Relaxed surfaces of ScNiPd4Pt8 (P-1)

Miller indices refer to the conventional cell with roughly a = 6.2 Å, b = 6.2 Å, c = 6.2 Å, alpha = 72.5°, beta = 72.5°, gamma = 72.5°. A slab's termination, or an adsorbate's site, needn't be the most stable one. Unless it was free, the lattice is the bulk crystal's, which may come from another functional.

A (12-1) slab (5 Ni, 20 Pd, 40 Pt and 5 Sc atoms, net moment 14.8 μB), relaxed in r2SCAN:
70
Lattice="9.5795 0 0 2.3795 9.7402 0 0 0 24.068" pbc="T T F"
Sc 4.016 1.439 7.434
Pd 1.58 0.011 7.477
Pt 1.597 2.829 7.544
Pd 6.502 2.787 7.474
Pd 4.003 4.224 7.472
Pt 1.615 5.579 7.463
Pt 4.007 6.979 7.497
Pt 11.203 8.308 7.486
Pd 6.439 8.358 7.502
Pt 8.856 9.72 7.521
Ni 8.804 1.421 7.628
Pt 8.822 4.235 7.569
Pt 6.444 5.62 7.575
Pt 8.798 6.98 7.559
Pt 4.824 0.077 9.733
Pt 2.441 1.424 9.707
Pt 7.25 1.405 9.737
Pt 4.822 2.813 9.702
Sc 2.433 6.969 9.694
Pd 0.062 0.024 9.773
Pt 9.64 2.802 9.839
Pd 2.453 4.179 9.845
Pt 7.235 4.165 9.814
Pt 4.845 5.587 9.773
Pd 9.621 5.607 9.832
Ni 7.228 6.989 9.762
Pd 4.849 8.364 9.754
Pt 9.613 8.371 9.79
Pt 3.231 0.022 12.003
Pd 8.02 0.037 12.035
Pd 5.585 1.465 11.981
Ni 3.236 2.833 12.034
Sc 8.026 2.833 12.034
Pt 5.608 4.235 12.011
Pd 8.031 5.629 12.033
Pt 5.646 7.011 12.001
Pt 8.003 8.378 12.008
Pt 0.864 1.431 12.057
Pd 10.466 4.2 12.087
Pt 3.241 5.644 12.065
Pt 10.428 7.028 12.06
Pt 3.206 8.395 12.067
Pd 6.43 0.058 14.236
Pd 4.019 1.487 14.223
Pt 6.412 2.864 14.229
Pt 1.627 0.078 14.295
Pt 8.817 1.501 14.254
Pt 8.802 4.261 14.331
Pt 1.648 5.588 14.335
Pd 6.411 5.642 14.295
Pd 4.002 7.042 14.314
Pt 8.818 7.035 14.278
Ni 11.204 8.416 14.306
Pt 1.65 2.853 14.366
Pt 4.031 4.242 14.361
Sc 6.418 8.437 14.374
Ni 7.247 4.245 16.44
Pt 0.028 0.045 16.493
Pt 7.23 1.43 16.499
Pt 4.876 2.837 16.524
Pt 9.576 5.686 16.547
Pt 9.633 8.426 16.509
Pt 4.858 0.086 16.605
Pd 2.469 1.441 16.596
Pd 9.55 2.878 16.594
Sc 2.456 4.227 16.634
Pd 4.892 5.654 16.591
Pd 2.413 7.048 16.565
Pt 7.228 7.097 16.582
Pt 4.844 8.427 16.571

A (111) slab (3 Ni, 12 Pd, 24 Pt and 3 Sc atoms, net moment 9.3 μB), relaxed in r2SCAN with the first 14 atoms held:
42
Lattice="7.3231 0 0 3.6653 6.3666 0 0 0 26.2978" pbc="T T F"
Pd 5.637 0.296 12.007
Pt 0.996 1.21 11.999
Ni 3.566 2.103 12.001
Pt 6.135 2.995 12.004
Pd 8.818 3.91 11.995
Pd 4.078 4.82 12.001
Pd 6.719 5.752 12.002
Pt 7.75 2.695 14.246
Pt 2.505 0.863 14.268
Pt 5.116 1.813 14.287
Pt 3.005 3.625 14.302
Pt 5.64 4.506 14.261
Pt 8.251 5.456 14.281
Sc 10.872 6.343 14.274
Pd 7.788 2.678 7.409
Pd 5.644 4.568 7.416
Pt 2.541 0.842 7.5
Pd 5.193 1.767 7.47
Pd 3.041 3.61 7.451
Pt 8.313 5.443 7.462
Ni 10.944 6.354 7.618
Sc 7.239 4.229 9.632
Pt 1.998 2.394 9.731
Pt 4.618 3.354 9.735
Pt 9.869 5.095 9.733
Pt 4.139 0.588 9.759
Pt 6.686 1.523 9.762
Pt 5.169 6.076 9.758
Pd 6.663 1.515 16.509
Ni 7.196 4.211 16.515
Pt 9.749 5.094 16.525
Pd 5.126 6.033 16.504
Pd 4.041 0.578 16.563
Pd 1.949 2.396 16.562
Pt 4.604 3.324 16.567
Pt 5.598 0.252 18.793
Pt 0.894 1.207 18.794
Pt 6.161 2.991 18.786
Pt 8.718 3.943 18.813
Pt 4.05 4.826 18.769
Pt 6.627 5.725 18.811
Sc 3.512 2.096 18.913

A (2-11) slab (5 Ni, 20 Pd, 40 Pt and 5 Sc atoms, net moment 16.1 μB), relaxed in r2SCAN:
70
Lattice="9.6425 0 0 2.4919 9.6872 0 0 0 24.0233" pbc="T T F"
Sc 4.032 1.414 7.395
Pd 4.046 4.164 7.44
Pd 1.637 5.524 7.416
Pt 1.538 0.004 7.502
Pt 6.464 0.027 7.527
Pt 1.614 2.753 7.508
Pt 6.544 2.755 7.51
Pt 8.863 4.142 7.543
Pt 6.458 5.508 7.525
Pd 8.888 6.942 7.478
Pt 4.085 6.973 7.479
Pd 6.519 8.322 7.493
Pt 11.331 8.33 7.463
Ni 8.86 1.404 7.592
Pt 4.824 0.04 9.745
Pt 2.436 1.378 9.704
Pd 4.841 2.789 9.714
Pt 9.672 5.569 9.741
Sc 2.476 6.926 9.651
Ni 7.313 6.934 9.747
Pt 9.696 8.287 9.733
Pd 9.641 0.02 9.782
Pd 7.256 1.373 9.782
Pt 9.695 2.796 9.812
Pd 2.477 4.155 9.771
Pt 7.275 4.158 9.804
Pt 4.892 5.563 9.763
Pt 4.953 8.288 9.755
Pt 3.214 0.008 11.997
Pt 0.843 1.409 12.035
Pt 5.581 1.422 11.998
Ni 3.25 2.786 12.012
Sc 8.071 2.786 12.012
Pt 10.561 4.15 12.026
Pt 5.656 4.162 11.989
Pt 3.285 5.564 12.026
Pd 8.103 5.584 11.989
Pd 5.717 6.944 12.006
Pt 10.512 6.916 11.986
Pd 3.275 8.315 12.017
Pt 8.121 8.343 12.037
Pd 10.531 9.675 12.034
Pt 8.867 1.414 14.22
Pt 6.447 2.776 14.211
Pd 8.886 4.199 14.241
Pd 6.501 5.552 14.241
Pt 1.607 0.009 14.26
Pt 6.47 0.002 14.282
Pd 4.022 1.417 14.252
Pd 1.659 2.782 14.309
Pt 4.064 4.194 14.319
Pt 1.676 5.532 14.279
Pt 4.038 6.971 14.268
Pt 8.938 6.972 14.29
Ni 11.321 8.325 14.276
Sc 6.515 8.333 14.372
Ni 7.282 4.167 16.431
Pt 0.041 0.064 16.499
Pt 7.279 1.43 16.481
Pt 4.885 2.818 16.515
Pt 9.598 2.817 16.514
Pt 9.678 5.545 16.496
Pt 4.962 5.568 16.521
Pd 2.472 6.937 16.531
Pt 4.906 8.286 16.544
Pd 9.746 8.317 16.546
Pd 4.863 0.047 16.608
Pd 2.454 1.407 16.583
Sc 2.467 4.158 16.628
Pt 7.303 6.929 16.561

A (-112) slab (5 Ni, 20 Pd, 40 Pt and 5 Sc atoms, net moment 16.8 μB), relaxed in r2SCAN:
70
Lattice="9.6224 0 0 -2.4234 9.7639 0 0 0 24.0008" pbc="T T F"
Sc -0.001 0.019 7.421
Pd 2.394 4.189 7.398
Pd 7.174 1.379 7.478
Pt 2.361 1.453 7.532
Pt 0.009 2.823 7.517
Pt -0.034 5.602 7.461
Pd 4.804 5.559 7.488
Pt 2.38 6.994 7.496
Pt 4.82 8.312 7.529
Pd 0.007 8.356 7.465
Pt 4.816 2.742 7.553
Pt 7.211 4.17 7.551
Pt 7.166 6.898 7.586
Ni 2.344 9.735 7.632
Sc 1.594 5.559 9.644
Pd 8.835 1.39 9.738
Pd 3.987 4.191 9.75
Pt 1.607 8.385 9.739
Pt 6.443 8.397 9.74
Pt -0.809 9.747 9.716
Pd 4 9.75 9.743
Pt 3.988 1.394 9.79
Pt 1.581 2.763 9.825
Pt 6.389 2.764 9.792
Pt -0.817 4.189 9.779
Ni 6.393 5.564 9.752
Pd -0.801 6.968 9.775
Pt 4.004 6.955 9.763
Pd 8.061 0.011 11.972
Ni 0.813 1.389 12
Sc 5.624 1.389 12
Pd 3.187 2.767 12.029
Pt 8.008 2.814 11.997
Pt 0.814 4.182 12.009
Pt 5.614 4.217 11.966
Pt 3.213 5.562 12.008
Pd 7.992 5.598 11.991
Pd 0.833 6.943 12.01
Pt 5.612 6.979 11.993
Pt 3.211 8.324 12.035
Pt -1.611 8.359 11.992
Pt 0.817 9.727 12.004
Pt 0.045 0.015 14.175
Pt 4.86 0.013 14.209
Pt 7.261 1.384 14.211
Pd 0.003 5.574 14.226
Pt 4.821 5.586 14.238
Ni 2.432 6.977 14.249
Pt 0.02 8.352 14.221
Pd 2.413 1.387 14.263
Pt 0.012 2.794 14.285
Pd 4.825 2.791 14.258
Pt 2.382 4.144 14.261
Pt 7.218 4.156 14.262
Pd 4.838 8.35 14.251
Sc 7.231 6.982 14.357
Pt 6.432 0.035 16.448
Ni 6.481 2.806 16.369
Pt 1.659 5.643 16.415
Pt 8.887 1.324 16.469
Pd 4.075 1.398 16.523
Pd -0.805 4.185 16.536
Pt 4.005 4.23 16.472
Pt 6.446 5.547 16.505
Pt -0.764 6.939 16.54
Pd 4.021 6.982 16.513
Pt 1.614 8.371 16.45
Pt -0.806 9.718 16.484
Sc 1.627 2.758 16.579
Pd 6.431 8.352 16.603
